Relaxed structures from a DFT study of one triplet O2 molecule in amorphous HfSiO4

They can include metastable forms, forms that only their symmetry keeps from distorting, and reference structures, such as a clean host or a free molecule. Many lattices were held, and may come from another functional. Learned potentials proposed many of the starting structures, and made any amorphous part.

A cell of the film with one added O2 (18 Hf, 74 O and 18 Si atoms, net moment 2 μB), relaxed in r2SCAN+rVV10:
110
Lattice="11.572 0.3556 0.354 0.3579 11.0321 -0.2844 0.3497 -0.2862 11.2527" pbc="T T T"
Hf 0.667 9.715 -0.131
O 1.261 0.492 0.088
O 10.784 6.269 0.192
Si 7.281 7.155 0.218
Hf 3.465 0.743 0.308
O 8.241 11.192 0.264
O 5.366 1.254 0.359
O 10.295 9.4 0.396
O 6.019 8.086 0.621
O 4.076 9.943 0.619
Si 6.935 1.488 0.705
O 11.489 3.954 0.864
O 2.723 4.346 1.028
Si 9.472 10.641 1.136
O 10.444 0.613 1.52
Si 11.12 5.428 1.551
O 8.014 6.914 1.65
O 1.374 9.301 1.688
Hf 0.318 1.628 1.758
O 2.447 1.763 1.823
O 0.799 5.799 1.955
O 7.069 1.966 2.255
O 7.38 4.515 2.296
Si 2.26 5.21 2.29
O 9.891 5.375 2.555
O 8.89 10.21 2.564
Si 8.325 5.744 2.701
O 4.991 3.515 2.784
O 3.357 6.24 2.906
Si 6.584 3.319 3.024
O 5.375 9.028 3.111
Si 0.931 9.804 3.152
Hf 3.488 2.436 3.34
O 11.341 3.282 3.43
O 6.277 8.271 3.441
O 0.615 0.422 3.462
O 4.385 0.701 3.612
O 2.145 4.167 3.551
O 11.053 9.532 3.796
Si 9.536 10.035 4.048
O 8.149 6.025 4.286
Si 3.334 6.247 4.544
O 1.774 9.57 4.535
O 6.863 3.32 4.609
Hf 0.493 3.523 4.794
O 8.809 8.804 4.801
O 2.258 2.213 4.995
O 1.833 6.699 5.003
O 9.141 0.389 5.134
O 4.169 7.559 5.113
Si 4.619 0.401 5.181
O 6.335 10.634 5.293
O 4.102 5.121 5.482
O 3.686 10.714 5.536
O 4.778 1.983 5.782
O 10.854 5.391 5.768
Hf 1.324 0.485 5.874
Hf 8.757 5.43 6.018
Hf 2.66 8.613 6.149
O 11.382 2.318 6.165
O 6.819 7.846 6.334
Si 8.34 8.404 6.295
O 8.798 3.457 6.425
O 1.572 4.371 6.516
Hf 6.562 3.115 6.56
Hf 0.563 6.207 6.605
Hf 9.546 1.517 6.744
Hf 3.246 3.209 6.664
Hf 5.276 6.726 6.682
O 0.623 8.275 6.676
Si 7.081 10.861 6.724
O 7.367 1.304 6.929
O 6.805 5.256 6.929
O 9.265 7.199 6.887
O 11.341 11.108 6.926
O 8.277 9.834 7.082
O 1.953 10.206 7.282
O 2.317 1.633 7.441
O 4.357 8.694 7.446
O 2.49 6.87 7.474
O 4.873 3.631 7.708
O 5.964 10.832 7.88
Si 11.746 9.935 8.035
Si 4.958 9.754 8.528
O 4.8 6.25 8.569
O 9.317 1.606 8.729
O 7.301 3.306 8.678
O 10.546 9.036 8.741
O 11.449 6.107 8.831
Hf 1.681 0.737 9.188
O 0.45 2.239 9.189
Hf 6.041 4.779 9.239
O 3.85 10.668 9.319
Hf 2.82 6.561 9.407
O 12.176 10.646 9.541
Si 8.581 2.756 9.562
O 5.694 8.895 9.673
O 9.59 4.007 9.826
O 2.238 4.636 9.832
O 1.258 7.732 10.041
Hf 11.483 4.362 10.058
Hf 10.598 7.643 10.094
O 3.014 2.105 10.36
O 4.772 4.028 10.456
O 8.706 7.533 10.465
Si 3.256 3.657 10.723
O 7.087 5.585 10.664
O 3.903 7.317 10.855
O 7.944 2.301 10.978
Si 5.09 8.392 11.119

A cell of the film with one added O2 (18 Hf, 74 O and 18 Si atoms, net moment 2 μB), relaxed in r2SCAN+rVV10:
110
Lattice="11.572 0.3556 0.354 0.3579 11.0321 -0.2844 0.3497 -0.2862 11.2527" pbc="T T T"
Hf 0.663 9.698 -0.15
O 1.281 0.475 0.031
Hf 3.525 0.705 0.226
O 5.406 1.26 0.246
O 10.725 6.229 0.2
Si 7.274 7.133 0.257
O 8.252 11.205 0.263
O 10.284 9.352 0.396
O 4.116 9.935 0.618
Si 6.941 1.496 0.708
O 6.01 8.071 0.655
O 11.432 3.914 0.847
Si 9.495 10.629 1.099
O 2.683 4.211 1.19
O 10.507 0.545 1.399
Si 11.106 5.393 1.547
Hf 0.393 1.615 1.658
O 2.503 1.612 1.742
O 8 6.866 1.694
O 1.395 9.312 1.663
O 0.793 5.805 1.904
O 6.937 1.947 2.271
Si 2.273 5.325 2.299
O 7.375 4.46 2.353
O 9.902 5.304 2.591
O 8.923 10.281 2.553
Si 8.326 5.691 2.736
O 9.581 2.47 2.786
O 4.922 3.595 2.807
O 3.344 6.419 2.837
O 0.504 3.07 2.966
Si 6.492 3.305 3.062
Si 0.917 9.826 3.111
Hf 3.331 2.565 3.226
O 0.533 0.445 3.386
O 4.378 0.94 3.644
O 2.342 4.537 3.787
O 11.06 9.506 3.76
O 9.359 2.858 3.925
Si 9.551 10.024 4.03
O 8.162 5.965 4.323
Si 3.262 6.114 4.504
O 1.762 9.621 4.495
O 6.778 3.276 4.65
O 8.802 8.774 4.727
Hf 0.552 3.581 4.866
O 2.301 2.278 4.992
O 1.813 6.727 5.04
O 4.133 7.474 5.078
O 9.163 0.343 5.175
Si 4.612 0.491 5.174
O 6.316 10.659 5.226
O 3.678 10.753 5.468
O 4.122 5.108 5.558
O 10.827 5.38 5.785
Hf 1.34 0.501 5.863
O 4.803 1.963 5.962
O 11.356 2.335 6.082
Hf 8.726 5.429 6.085
Hf 2.649 8.576 6.072
O 6.851 7.763 6.246
Si 8.346 8.38 6.227
O 8.761 3.457 6.5
O 1.563 4.396 6.543
Hf 6.538 3.097 6.63
Hf 0.503 6.266 6.619
O 0.577 8.316 6.582
Hf 3.265 3.236 6.693
Hf 5.254 6.715 6.652
Si 7.07 10.843 6.662
Hf 9.535 1.516 6.767
O 7.375 1.282 6.926
O 9.31 7.223 6.864
O 6.79 5.234 7
O 8.259 9.804 7.011
O 11.365 11.163 6.957
O 1.972 10.185 7.239
O 2.282 1.644 7.419
O 4.375 8.665 7.372
O 2.398 6.918 7.52
O 4.839 3.633 7.804
O 5.973 10.778 7.838
Si 11.758 9.93 8.009
Si 4.962 9.706 8.481
O 4.752 6.247 8.552
O 9.285 1.6 8.749
O 10.577 9.006 8.732
O 7.224 3.259 8.758
O 11.423 6.088 8.835
Hf 1.682 0.719 9.157
O 0.44 2.218 9.198
Hf 5.991 4.79 9.274
O 3.857 10.641 9.26
Hf 2.795 6.537 9.428
O 12.203 10.615 9.513
Si 8.558 2.756 9.586
O 5.672 8.85 9.652
O 9.563 4.022 9.772
Hf 11.455 4.344 10.049
O 2.166 4.642 9.967
Hf 10.584 7.62 10.102
O 1.222 7.682 10.069
O 3.03 2.122 10.36
O 8.692 7.521 10.504
O 4.69 4.168 10.556
O 7.078 5.574 10.686
Si 3.214 3.657 10.813
O 3.88 7.319 10.862
O 8.017 2.332 11.053
Si 5.092 8.367 11.122

A cell of the film with one added O2 (18 Hf, 74 O and 18 Si atoms, net moment 2 μB), relaxed in r2SCAN+rVV10:
110
Lattice="11.572 0.3556 0.354 0.3579 11.0321 -0.2844 0.3497 -0.2862 11.2527" pbc="T T T"
Hf 0.703 9.723 -0.138
O 1.302 0.491 0.058
Si 7.293 7.214 0.224
O 8.311 11.267 0.207
Hf 3.514 0.744 0.252
O 5.414 1.244 0.329
O 10.324 9.438 0.385
O 4.048 9.94 0.6
Si 6.971 1.532 0.684
O 6.047 8.157 0.673
O 11.564 3.871 0.775
O 2.769 4.354 0.967
Si 9.52 10.706 1.101
O 10.504 0.657 1.5
Si 11.131 5.308 1.495
O 8.034 6.92 1.639
Hf 0.385 1.675 1.688
O 2.524 1.788 1.741
O 1.322 9.293 1.713
O 0.792 5.634 1.96
O 7.091 1.994 2.24
O 7.218 4.579 2.275
Si 2.295 5.137 2.27
O 9.8 5.12 2.344
O 8.908 10.325 2.529
Si 8.313 5.689 2.624
O 4.957 3.442 2.822
O 3.351 6.219 2.87
O 10.435 7.688 2.873
Si 6.558 3.319 3.025
Si 0.979 9.925 3.15
O 0.813 0.521 3.408
Hf 3.493 2.32 3.352
O 11.402 3.314 3.386
O 2.214 4.102 3.533
O 4.396 0.583 3.622
O 11.053 9.931 3.909
O 10.883 7.36 3.961
Si 9.484 10.243 4.045
O 8.273 6.001 4.213
Si 3.377 6.277 4.505
O 1.817 9.611 4.518
O 6.897 3.339 4.596
Hf 0.535 3.516 4.774
O 8.806 8.956 4.755
O 2.283 2.205 5.019
O 1.879 6.716 4.988
O 4.213 7.607 5.04
O 8.978 0.577 5.139
Si 4.651 0.372 5.203
O 6.375 10.635 5.326
O 4.157 5.177 5.463
O 3.721 10.703 5.585
O 4.8 1.981 5.739
O 10.888 5.348 5.794
Hf 1.353 0.499 5.891
Hf 8.789 5.455 5.985
O 11.404 2.316 6.143
Hf 2.693 8.629 6.119
O 6.88 7.843 6.24
Si 8.381 8.453 6.229
O 8.82 3.484 6.428
Hf 6.598 3.135 6.548
O 1.622 4.389 6.494
Hf 0.587 6.23 6.58
Hf 5.316 6.753 6.625
O 0.635 8.296 6.617
Hf 3.28 3.214 6.652
Hf 9.562 1.564 6.778
O 9.341 7.252 6.774
Si 7.114 10.88 6.76
O 6.841 5.285 6.897
O 11.334 11.116 6.921
O 7.363 1.336 7.016
O 8.305 9.839 7.095
O 1.957 10.205 7.276
O 2.368 1.633 7.44
O 4.41 8.687 7.409
O 2.491 6.916 7.468
O 4.915 3.639 7.678
O 5.996 10.822 7.912
Si 11.763 9.932 8.014
O 4.808 6.26 8.508
Si 4.984 9.731 8.519
O 7.35 3.38 8.668
O 10.593 9 8.734
O 9.334 1.645 8.762
O 11.484 6.124 8.806
O 0.458 2.226 9.097
Hf 1.696 0.729 9.172
Hf 6.066 4.824 9.212
O 3.86 10.639 9.288
Hf 2.855 6.564 9.386
O 12.187 10.642 9.53
Si 8.606 2.816 9.571
O 5.703 8.873 9.677
O 9.633 4.053 9.824
O 2.289 4.624 9.768
Hf 11.542 4.36 9.983
Hf 10.641 7.637 10.112
O 1.295 7.728 10.06
O 3.045 2.098 10.306
O 4.823 4.004 10.41
O 8.744 7.569 10.483
O 7.064 5.677 10.641
Si 3.303 3.649 10.672
O 3.953 7.277 10.852
O 7.945 2.388 10.984
Si 5.102 8.39 11.134
O 11.206 5.933 11.417

A cell of the film with one added O2 (18 Hf, 74 O and 18 Si atoms, net moment 2 μB), relaxed in r2SCAN+rVV10:
110
Lattice="11.572 0.3556 0.354 0.3579 11.0321 -0.2844 0.3497 -0.2862 11.2527" pbc="T T T"
Hf 0.571 9.701 -0.153
O 1.165 0.478 0.066
O 10.688 6.256 0.171
Si 7.185 7.14 0.194
O 8.147 11.181 0.235
Hf 3.369 0.73 0.285
O 5.27 1.24 0.334
O 10.198 9.388 0.374
O 5.923 8.072 0.598
O 3.981 9.93 0.596
Si 6.839 1.476 0.68
O 11.393 3.942 0.843
O 2.626 4.333 1.006
Si 9.375 10.63 1.112
O 10.348 0.601 1.498
Si 11.023 5.415 1.53
O 7.917 6.9 1.626
Hf 0.223 1.615 1.735
O 1.284 9.29 1.665
O 2.352 1.75 1.8
O 0.702 5.786 1.933
O 6.973 1.952 2.231
O 7.285 4.5 2.273
Si 2.164 5.197 2.268
O 9.795 5.363 2.535
O 8.786 10.203 2.539
Si 8.228 5.73 2.678
O 4.895 3.501 2.76
O 3.26 6.226 2.884
Si 6.488 3.304 3
O 5.248 9.009 3.083
Si 0.836 9.793 3.127
Hf 3.391 2.423 3.316
O 0.523 0.41 3.44
O 11.245 3.268 3.408
O 6.177 8.284 3.411
O 2.048 4.154 3.529
O 4.289 0.689 3.589
O 10.954 9.527 3.76
Si 9.437 10.026 4.021
O 8.051 6.013 4.263
Si 3.237 6.231 4.522
O 1.671 9.555 4.513
O 6.766 3.304 4.585
Hf 0.397 3.51 4.773
O 8.715 8.792 4.774
O 2.163 2.2 4.973
O 1.736 6.683 4.981
O 9.044 0.378 5.111
O 4.072 7.544 5.091
Si 4.523 0.387 5.157
O 6.238 10.62 5.27
O 4.006 5.106 5.46
O 3.589 10.699 5.51
O 10.759 5.376 5.747
O 4.683 1.968 5.761
Hf 1.228 0.47 5.851
Hf 8.661 5.416 5.994
O 11.287 2.304 6.143
Hf 2.562 8.598 6.127
O 6.722 7.834 6.306
Si 8.243 8.39 6.267
O 8.702 3.443 6.4
Hf 6.467 3.101 6.536
O 1.476 4.355 6.495
Hf 3.151 3.195 6.643
Hf 0.468 6.191 6.585
Hf 9.45 1.503 6.721
Hf 5.18 6.712 6.659
O 0.526 8.259 6.656
Si 6.985 10.848 6.7
O 7.271 1.29 6.907
O 6.709 5.243 6.904
O 9.168 7.186 6.861
O 11.244 11.093 6.904
O 8.181 9.819 7.056
O 1.857 10.192 7.259
O 2.221 1.617 7.419
O 4.261 8.68 7.423
O 2.393 6.855 7.452
O 4.777 3.617 7.686
O 5.867 10.818 7.856
Si 11.649 9.921 8.013
O 4.704 6.237 8.546
Si 4.861 9.74 8.504
O 9.221 1.594 8.707
O 7.206 3.294 8.652
O 10.448 9.022 8.72
O 11.352 6.093 8.811
Hf 1.585 0.722 9.165
Hf 5.944 4.765 9.215
O 3.754 10.654 9.296
Hf 2.724 6.547 9.385
O 11.926 2.58 9.522
Si 8.485 2.745 9.538
O 12.081 10.631 9.518
O 5.598 8.88 9.65
O 9.494 3.995 9.804
O 2.141 4.622 9.81
Hf 11.387 4.348 10.037
O 1.161 7.718 10.02
Hf 10.501 7.629 10.073
O 2.917 2.092 10.337
O 4.675 4.015 10.433
O 8.608 7.52 10.442
O 6.991 5.57 10.64
Si 3.16 3.644 10.701
O 3.807 7.304 10.832
O 7.844 2.291 10.953
Si 4.994 8.378 11.096

A cell of the film with one added O2 (18 Hf, 74 O and 18 Si atoms, net moment 2 μB), relaxed in r2SCAN+rVV10:
110
Lattice="11.2157 -0.1662 -0.1465 -0.1664 11.2739 -0.4924 -0.1392 -0.4889 11.7162" pbc="T T T"
O 2.546 9.423 -0.389
O -0.011 6.444 -0.128
O 6.969 9.037 -0.129
Si 8.042 10.324 -0.143
Si 9.184 3.065 -0.006
O 8.489 6.789 -0.027
Si 2.209 2.161 0.327
O 7.636 3.471 0.334
O 5.736 5.072 0.298
Hf 6.082 7.209 0.323
O 1.08 3.293 0.35
O 9.552 10.205 0.386
Hf 0.146 4.847 1.023
O 7.508 0.287 1.073
O 4.585 8.056 1.122
O 0.918 8.414 1.091
O 9.886 2.96 1.473
Hf 2.911 9.067 1.55
Si 8.697 6.79 1.581
Hf 10.748 9.454 1.723
Hf 5.745 0.661 1.844
O 3.79 10.92 1.83
O 2.566 1.852 1.902
O 5.712 2.564 1.964
O 7.159 6.421 2.037
O 9.74 5.622 2.136
O 1.569 5.708 2.066
O 9.315 8.114 2.216
O 1.351 10.687 2.198
Hf 6.305 4.378 2.316
Si 2.682 0.573 2.844
O 2.645 7.986 3.183
O 4.813 4.801 3.431
Si 1.821 6.634 3.358
Hf 9.841 2.532 3.509
O 10.449 9.94 3.649
O 7.732 4.029 3.741
Si 10.297 5.72 3.75
O 6.1 0.262 3.767
O 0.043 1.493 3.87
O 10.853 4.245 3.895
O 0.283 7.046 3.862
O 8.482 1.238 4.047
O 2.725 0.829 4.413
O 2.52 5.729 4.495
Si 4.06 5.339 4.748
O 9.313 6.47 4.737
Si 7.108 0.91 4.832
Hf 10.137 8.363 4.94
Hf 0.95 0.121 5.03
O 8.287 8.944 5.149
O 4.914 6.656 5.162
Si 7.492 3.697 5.344
O 1.064 9.462 5.306
O 6.592 2.358 5.424
O 5.65 9.135 5.742
O 9.046 3.359 5.838
O 4.005 4.241 5.932
Si 7.17 9.686 6.01
O 7.338 -0.017 6.151
O 6.901 4.815 6.328
Si 4.91 7.81 6.263
O 4.681 0.757 6.488
O 3.782 -0.038 6.722
O 0.881 1.018 6.738
O 0.692 6.794 6.676
O 3.423 7.982 6.881
O 10.44 8.67 6.931
Hf 1.451 8.656 7.045
O 0.048 4.183 7.229
Si 9.708 3.593 7.335
Si 3.6 4.212 7.492
O 5.762 7.291 7.593
O 7.495 9.387 7.6
Si 0.78 5.563 7.697
O 3.074 2.801 7.943
O 2.433 5.36 7.858
O 8.981 4.839 8.125
O 1.723 10.426 8.098
O 9.462 2.225 8.163
Hf 6.843 5.536 8.168
O 4.778 4.967 8.347
Hf 1.917 1.233 8.366
Hf 9.429 9.113 8.586
O 10.164 -0.306 8.943
Hf 3.738 6.87 9.018
O 8.054 7.115 8.964
O 1.99 8.117 9.009
O 0.21 5.907 9.171
Si 10.169 1.263 9.287
Hf 6.468 8.536 9.306
O 4.515 8.954 9.315
O 3.792 0.645 9.363
O 0.483 1.946 9.485
O 7.175 4.463 9.841
Hf 2.853 10.128 9.789
O 10.401 7.909 9.894
O 7.933 9.884 9.938
Hf 9.533 5.814 9.997
O 5.626 6.733 10.04
O 5.698 2.352 10.28
Si 4.457 1.385 10.646
O 2.803 6.274 10.589
O 9.305 1.365 10.695
Hf 1.094 7.344 10.756
Si 6.415 3.618 10.963
O 9.693 3.896 11.028
O 1.851 0.268 11.263
O 3.384 2.369 11.36
O 4.746 0.074 11.588

A cell of the film with one added O2 (18 Hf, 74 O and 18 Si atoms, net moment 2 μB), relaxed in r2SCAN+rVV10:
110
Lattice="11.2157 -0.1662 -0.1465 -0.1664 11.2739 -0.4924 -0.1392 -0.4889 11.7162" pbc="T T T"
O 2.563 9.428 -0.398
Si 8.042 10.354 -0.159
O -0.006 6.449 -0.138
O 6.968 9.069 -0.132
Si 9.166 3.08 0.004
O 8.494 6.809 -0.02
Si 2.157 2.137 0.346
O 5.727 5.121 0.33
Hf 6.089 7.245 0.338
O 1.019 3.258 0.387
O 7.624 3.507 0.353
O 9.538 10.238 0.406
O 7.494 0.338 1.006
Hf 0.134 4.856 1.024
O 4.588 8.082 1.132
O 0.904 8.444 1.077
O 9.862 2.967 1.484
Hf 2.904 9.082 1.546
Si 8.702 6.803 1.588
Hf 10.742 9.479 1.733
Hf 5.736 0.676 1.809
O 3.789 10.929 1.826
O 2.54 1.836 1.918
O 5.699 2.578 1.964
O 9.741 5.628 2.137
O 1.567 5.709 2.059
O 7.167 6.441 2.051
O 9.328 8.123 2.225
O 1.358 10.686 2.231
Hf 6.309 4.389 2.325
Si 2.693 0.571 2.876
O 2.641 7.986 3.169
O 4.81 4.803 3.431
Si 1.82 6.636 3.35
Hf 9.85 2.526 3.508
O 6.116 0.217 3.706
O 7.735 4.033 3.744
O 10.448 9.946 3.667
Si 10.3 5.715 3.752
O 0.059 1.492 3.877
O 10.858 4.241 3.892
O 0.282 7.045 3.858
O 8.484 1.226 4.004
O 2.757 0.803 4.451
O 2.52 5.737 4.491
Si 4.059 5.344 4.746
O 9.321 6.456 4.747
Si 7.105 0.879 4.774
Hf 10.147 8.353 4.938
Hf 0.961 0.121 5.046
O 8.284 8.898 5.134
O 4.923 6.656 5.156
Si 7.475 3.662 5.334
O 1.093 9.459 5.289
O 6.566 2.324 5.353
O 5.641 9.135 5.749
O 9.029 3.326 5.838
O 4 4.254 5.933
Si 7.175 9.662 5.986
O 7.346 -0.053 6.081
O 6.88 4.762 6.337
Si 4.917 7.801 6.265
O 0.689 6.808 6.663
O 0.898 1.023 6.752
O 3.43 7.958 6.889
O 10.459 8.699 6.92
Hf 1.471 8.666 7.032
O 0.034 4.199 7.21
Si 9.701 3.589 7.327
Si 3.591 4.225 7.49
O 5.778 7.283 7.589
O 7.519 9.371 7.576
Si 0.769 5.577 7.684
O 3.074 2.809 7.932
O 2.42 5.366 7.858
O 6.57 1.741 8.018
O 1.802 10.448 8.04
O 8.965 4.825 8.124
O 9.484 2.222 8.162
Hf 6.838 5.521 8.163
Hf 1.915 1.261 8.387
O 4.766 4.979 8.352
Hf 9.441 9.128 8.575
O 6.926 0.789 8.696
O 10.197 -0.294 8.968
Hf 3.735 6.879 9.024
O 8.052 7.103 8.965
O 1.986 8.145 9.007
O 0.191 5.926 9.154
Si 10.177 1.278 9.306
Hf 6.48 8.533 9.295
O 4.527 8.966 9.3
O 3.791 0.681 9.352
O 0.486 1.977 9.512
Hf 2.873 10.139 9.78
O 7.159 4.474 9.856
O 10.395 7.924 9.893
O 7.949 9.881 9.921
Hf 9.527 5.819 9.996
O 5.616 6.751 10.054
O 5.625 2.417 10.371
O 2.784 6.282 10.581
Si 4.405 1.418 10.664
O 9.29 1.382 10.7
Hf 1.084 7.366 10.751
Si 6.395 3.664 10.999
O 9.679 3.908 11.035
O 1.823 0.253 11.255
O 3.307 2.376 11.369
O 4.695 0.085 11.577

A cell of the film with one added O2 (18 Hf, 74 O and 18 Si atoms, net moment 2 μB), relaxed in r2SCAN+rVV10:
110
Lattice="11.2157 -0.1662 -0.1465 -0.1664 11.2739 -0.4924 -0.1392 -0.4889 11.7162" pbc="T T T"
O 2.52 9.445 -0.405
O 6.958 9.027 -0.18
O 0.007 6.432 -0.132
Si 8.031 10.318 -0.141
Si 9.197 3.058 0.01
O 8.511 6.799 -0.03
Si 2.233 2.141 0.312
O 7.649 3.464 0.34
O 5.741 5.061 0.285
Hf 6.093 7.183 0.29
O 1.103 3.27 0.388
O 9.534 10.186 0.404
Hf 0.162 4.839 1.026
O 4.537 7.978 1.025
O 7.489 0.264 1.099
O 0.92 8.402 1.086
O 9.89 2.953 1.494
Hf 2.914 9.033 1.52
Si 8.715 6.777 1.577
Hf 10.754 9.447 1.724
Hf 5.726 0.682 1.844
O 3.813 10.864 1.836
O 2.627 1.79 1.874
O 5.691 2.59 1.901
O 7.176 6.395 2.016
O 9.757 5.612 2.135
O 1.569 5.701 2.086
O 9.339 8.092 2.23
O 1.351 10.68 2.196
Hf 6.303 4.382 2.312
O 6.772 9.243 2.606
Si 2.712 0.53 2.852
O 2.653 7.985 3.176
O 5.901 8.698 3.275
O 4.815 4.83 3.424
Si 1.821 6.64 3.369
Hf 9.816 2.541 3.54
O 10.434 9.958 3.64
O 6.001 0.43 3.801
O 7.717 4.034 3.753
Si 10.296 5.732 3.757
O 0.027 1.509 3.909
O 10.829 4.252 3.931
O 0.285 7.053 3.873
O 8.432 1.273 4.096
O 2.751 0.786 4.424
O 2.528 5.748 4.511
Si 4.074 5.368 4.747
O 9.294 6.499 4.715
Si 7.041 0.988 4.88
Hf 10.097 8.393 4.931
Hf 0.956 0.127 5.034
O 4.926 6.693 5.15
O 8.255 9.004 5.173
O 1.039 9.458 5.295
Si 7.486 3.746 5.365
O 6.559 2.43 5.504
O 5.607 9.186 5.832
O 9.037 3.379 5.851
O 4.03 4.269 5.927
Si 7.136 9.737 6.05
O 7.251 0.029 6.177
O 6.922 4.893 6.326
Si 4.906 7.818 6.284
O 0.93 1.015 6.747
O 0.691 6.777 6.676
O 3.411 7.945 6.892
O 10.429 8.668 6.928
Hf 1.442 8.643 7.027
O 0.048 4.167 7.24
Si 9.707 3.588 7.347
Si 3.613 4.207 7.482
O 5.767 7.293 7.598
O 7.499 9.419 7.623
Si 0.784 5.549 7.697
O 3.1 2.785 7.915
O 2.434 5.341 7.858
O 1.791 10.43 8.029
O 8.987 4.834 8.14
O 9.456 2.213 8.165
Hf 6.845 5.548 8.188
O 4.782 4.961 8.348
Hf 1.932 1.246 8.392
Hf 9.436 9.121 8.593
O 10.203 -0.304 8.957
Hf 3.737 6.862 9.006
O 8.063 7.125 8.966
O 1.981 8.13 8.998
O 0.212 5.909 9.167
O 3.831 0.631 9.322
Si 10.18 1.269 9.296
Hf 6.477 8.541 9.309
O 4.516 8.932 9.321
O 0.484 1.981 9.485
Hf 2.867 10.116 9.757
O 7.192 4.457 9.852
O 10.403 7.912 9.897
O 7.944 9.903 9.944
Hf 9.544 5.806 10
O 5.641 6.711 10.015
O 5.723 2.334 10.274
Si 4.474 1.371 10.619
O 2.792 6.275 10.57
O 9.32 1.36 10.707
Hf 1.09 7.35 10.744
Si 6.43 3.601 10.964
O 9.707 3.888 11.041
O 1.854 0.279 11.197
O 3.39 2.359 11.319
O 4.739 0.066 11.576

A cell of the film with one added O2 (18 Hf, 74 O and 18 Si atoms, net moment 2 μB), relaxed in r2SCAN+rVV10:
110
Lattice="11.2157 -0.1662 -0.1465 -0.1664 11.2739 -0.4924 -0.1392 -0.4889 11.7162" pbc="T T T"
O 2.61 9.409 -0.42
O 0.035 6.434 -0.162
O 7.006 9.069 -0.169
Si 8.081 10.35 -0.187
Si 9.189 3.07 -0.029
O 8.527 6.805 -0.049
O 7.636 3.471 0.289
O 5.766 5.118 0.29
Hf 6.129 7.241 0.301
Si 2.191 2.125 0.369
O 1.034 3.228 0.402
O 9.58 10.234 0.372
O 7.533 0.325 0.996
Hf 0.158 4.844 1.007
O 4.633 8.077 1.107
O 0.945 8.434 1.051
O 9.86 2.961 1.462
Hf 2.947 9.075 1.523
Si 8.737 6.801 1.558
Hf 10.786 9.475 1.698
Hf 5.777 0.68 1.799
O 3.837 10.92 1.812
O 2.595 1.843 1.94
O 5.734 2.582 1.933
O 1.599 5.699 2.03
O 7.202 6.439 2.021
O 9.769 5.623 2.111
O 9.369 8.119 2.189
O 1.406 10.675 2.21
Hf 6.339 4.392 2.295
Si 2.742 0.558 2.873
O 2.681 7.972 3.142
Si 1.854 6.626 3.32
O 4.839 4.813 3.394
Hf 9.879 2.517 3.483
O 10.483 9.936 3.631
O 6.14 0.27 3.715
O 7.744 4.016 3.73
Si 10.335 5.707 3.723
O 0.09 1.48 3.825
O 0.317 7.038 3.828
O 10.894 4.232 3.85
O 8.517 1.233 4.024
O 2.793 0.778 4.451
O 2.549 5.727 4.465
Si 4.092 5.346 4.714
O 9.359 6.448 4.723
Si 7.138 0.893 4.798
Hf 10.189 8.344 4.907
Hf 0.981 0.114 5.012
O 4.948 6.66 5.128
O 8.325 8.898 5.071
Si 7.516 3.674 5.331
O 1.122 9.457 5.26
O 6.623 2.327 5.427
O 5.688 9.131 5.715
O 9.078 3.351 5.817
O 4.048 4.254 5.9
Si 7.226 9.643 5.949
O 7.382 -0.061 6.089
Si 4.947 7.808 6.233
O 6.928 4.795 6.313
O 0.724 6.817 6.637
O 0.894 1.026 6.711
O 3.463 7.979 6.858
O 10.491 8.699 6.889
Hf 1.503 8.676 7.008
O 0.086 4.205 7.181
Si 9.753 3.604 7.305
Si 3.634 4.234 7.456
O 7.592 9.323 7.529
O 5.801 7.296 7.564
Si 0.815 5.586 7.657
O 2.466 5.382 7.817
O 3.102 2.819 7.891
O 1.815 10.457 8.022
O 9.547 2.239 8.143
O 9.015 4.839 8.101
Hf 6.877 5.542 8.142
Hf 1.936 1.272 8.331
O 4.807 4.987 8.32
O 7.185 0.955 8.614
Hf 9.483 9.118 8.552
O 6.284 0.151 8.805
O 10.226 -0.296 8.93
O 8.088 7.112 8.949
Hf 3.774 6.892 8.99
O 2.015 8.148 8.982
O 0.24 5.922 9.131
Si 10.221 1.273 9.281
Hf 6.508 8.552 9.262
O 4.551 8.978 9.281
O 3.748 0.708 9.365
O 0.536 1.956 9.504
O 7.195 4.472 9.816
Hf 2.885 10.147 9.769
O 10.437 7.911 9.871
O 7.992 9.885 9.892
Hf 9.569 5.821 9.972
O 5.657 6.761 10.017
O 5.619 2.44 10.281
O 2.831 6.276 10.545
Si 4.414 1.439 10.654
O 9.335 1.372 10.673
Hf 1.129 7.35 10.728
Si 6.416 3.657 10.945
O 9.707 3.903 11.015
O 1.858 0.226 11.308
O 3.331 2.384 11.393
O 4.741 0.11 11.558
